Relaxed structures: Fm-3m NaF(100) on Fm-3m Cs2PtCl6(100)

5 cells of NaF(100) on 1 of Cs2PtCl6(100), with [031] along [011]; the film is strained by −0.1% and −0.1% in the plane and +0.3% along its normal. The learned potential PET-MAD placed the film on the substrate, for up to three pairs of terminations. DFT then relaxed up to 6 Å on each side of the interface, with the rest of the substrate held and the rest of the film rigid, and the same atoms of each slab alone.

The interface (24 Cl, 8 Cs, 40 F, 40 Na and 4 Pt atoms), relaxed in r2SCAN+rVV10:
116
Lattice="7.1792 0 0 0 7.1792 0 0 0 51.84" pbc="T T F"
Cl 3.586 3.583 6.544
Cs 3.584 7.176 6.656
Cl 1.931 1.933 8.912
Cl 5.252 1.936 8.906
Pt 3.591 3.585 8.895
Cl 1.926 5.231 8.906
Cl 5.25 5.236 8.904
Cl 3.592 3.588 11.23
Cs 0.002 3.587 11.453
Cs 3.591 7.175 11.509
Cl 7.177 7.177 11.707
Pt 0 0 14.046
Cl 1.654 1.654 14.046
Cl 5.526 1.654 14.046
Cl 1.654 5.526 14.046
Cl 5.526 5.526 14.046
Cl 0 0 16.385
Cs 3.59 0 16.585
Cs 0 3.59 16.585
Cl 3.59 3.59 16.784
Cl 1.936 1.936 19.123
Cl 5.243 1.936 19.123
Pt 3.59 3.59 19.123
Cl 1.936 5.243 19.123
Cl 5.243 5.243 19.123
Cl 3.588 3.589 21.461
Cs 3.577 0 21.702
Cs 7.178 3.591 21.67
Cl 7.176 0.004 21.909
Pt 7.158 0.002 24.248
Cl 5.478 1.627 24.227
Cl 5.499 5.534 24.213
Cl 1.641 1.647 24.251
Cl 1.656 5.553 24.256
Cs 7.123 3.569 26.43
Cl 7.149 7.162 26.588
Na 5.199 0.344 29.137
F 3.048 1.075 29.242
F 5.934 2.546 29.174
Na 3.737 3.216 29.235
F 1.545 3.923 29.155
F 4.459 5.357 29.242
Na 2.311 6.107 29.176
Na 0.892 1.718 29.28
Na 6.595 4.714 29.414
F 0.162 6.793 29.41
F 5.183 0.35 31.527
Na 3.035 1.054 31.529
Na 5.896 2.486 31.533
F 3.747 3.221 31.52
Na 1.597 3.941 31.535
Na 4.453 5.387 31.543
F 2.308 6.082 31.532
F 0.881 1.8 31.551
F 6.612 4.641 31.605
Na 0.159 6.817 31.612
Na 5.176 0.347 33.84
F 3.026 1.064 33.831
Na 0.876 1.791 33.845
F 5.896 2.494 33.837
Na 3.746 3.218 33.831
F 1.596 3.939 33.837
F 4.461 5.373 33.838
Na 2.311 6.089 33.841
Na 6.615 4.648 33.86
F 0.156 6.812 33.86
F 5.181 0.347 36.134
Na 3.027 1.065 36.134
F 0.873 1.783 36.134
Na 5.899 2.501 36.134
F 3.745 3.219 36.134
Na 1.591 3.937 36.134
F 6.616 4.654 36.134
Na 4.463 5.372 36.134
F 2.309 6.09 36.134
Na 0.155 6.808 36.134
Na 5.181 0.347 38.413
F 3.027 1.065 38.413
Na 0.873 1.783 38.413
F 5.899 2.501 38.413
Na 3.745 3.219 38.413
F 1.591 3.937 38.413
Na 6.616 4.654 38.413
F 4.463 5.372 38.413
Na 2.309 6.09 38.413
F 0.155 6.808 38.413
F 5.181 0.347 40.693
Na 3.027 1.065 40.693
F 0.873 1.783 40.693
Na 5.899 2.501 40.693
F 3.745 3.219 40.693
Na 1.591 3.937 40.693
F 6.616 4.654 40.693
Na 4.463 5.372 40.693
F 2.309 6.09 40.693
Na 0.155 6.808 40.693
Na 5.187 0.351 42.988
F 3.033 1.069 42.982
Na 0.879 1.786 42.988
F 5.905 2.505 42.982
Na 3.751 3.222 42.988
F 1.597 3.941 42.982
Na 6.622 4.658 42.988
F 4.469 5.377 42.982
Na 2.315 6.094 42.988
F 0.162 6.813 42.982
F 5.182 0.347 45.299
Na 3.027 1.064 45.263
F 0.874 1.783 45.299
Na 5.899 2.5 45.263
F 3.746 3.219 45.299
Na 1.592 3.936 45.263
F 6.618 4.655 45.299
Na 4.463 5.371 45.263
F 2.31 6.09 45.299
Na 0.156 6.807 45.263

The strained slab of Fm-3m NaF(100) alone (40 F and 40 Na atoms), relaxed in r2SCAN+rVV10:
80
Lattice="7.1792 0 0 0 7.1792 0 0 0 30.24" pbc="T T F"
Na 5.181 0.346 7.119
F 3.028 1.064 7.104
Na 0.874 1.782 7.119
F 5.9 2.5 7.104
Na 3.746 3.217 7.121
F 1.592 3.936 7.104
Na 6.617 4.653 7.121
F 4.464 5.371 7.104
Na 2.31 6.09 7.122
F 0.156 6.807 7.103
F 5.181 0.347 9.406
Na 3.027 1.065 9.404
F 0.874 1.782 9.405
Na 5.899 2.501 9.402
F 3.746 3.219 9.407
Na 1.591 3.936 9.402
F 6.617 4.655 9.406
Na 4.464 5.373 9.402
F 2.309 6.091 9.406
Na 0.156 6.808 9.402
Na 5.181 0.346 11.696
F 3.027 1.065 11.697
Na 0.872 1.782 11.696
F 5.899 2.501 11.697
Na 3.745 3.219 11.699
F 1.591 3.937 11.697
Na 6.616 4.654 11.698
F 4.463 5.372 11.698
Na 2.308 6.09 11.699
F 0.155 6.809 11.697
F 5.179 0.348 13.988
Na 3.025 1.066 13.988
F 0.872 1.784 13.988
Na 5.897 2.502 13.988
F 3.743 3.22 13.988
Na 1.59 3.937 13.988
F 6.615 4.655 13.988
Na 4.461 5.373 13.988
F 2.308 6.091 13.988
Na 0.154 6.809 13.988
Na 5.179 0.348 16.268
F 3.025 1.066 16.268
Na 0.872 1.784 16.268
F 5.897 2.502 16.268
Na 3.743 3.22 16.268
F 1.59 3.937 16.268
Na 6.615 4.655 16.268
F 4.461 5.373 16.268
Na 2.308 6.091 16.268
F 0.154 6.809 16.268
F 5.179 0.348 18.547
Na 3.025 1.066 18.547
F 0.872 1.784 18.547
Na 5.897 2.502 18.547
F 3.743 3.22 18.547
Na 1.59 3.937 18.547
F 6.615 4.655 18.547
Na 4.461 5.373 18.547
F 2.308 6.091 18.547
Na 0.154 6.809 18.547
Na 5.185 0.351 20.842
F 3.032 1.07 20.836
Na 0.878 1.787 20.842
F 5.904 2.506 20.836
Na 3.749 3.223 20.842
F 1.596 3.942 20.836
Na 6.621 4.659 20.842
F 4.468 5.378 20.836
Na 2.314 6.095 20.842
F 0.16 6.813 20.836
Na 3.026 1.065 23.117
Na 5.898 2.501 23.117
Na 1.59 3.936 23.117
Na 4.462 5.372 23.117
Na 0.154 6.808 23.117
F 5.18 0.348 23.153
F 0.873 1.784 23.153
F 3.744 3.22 23.153
F 6.616 4.655 23.153
F 2.309 6.091 23.153
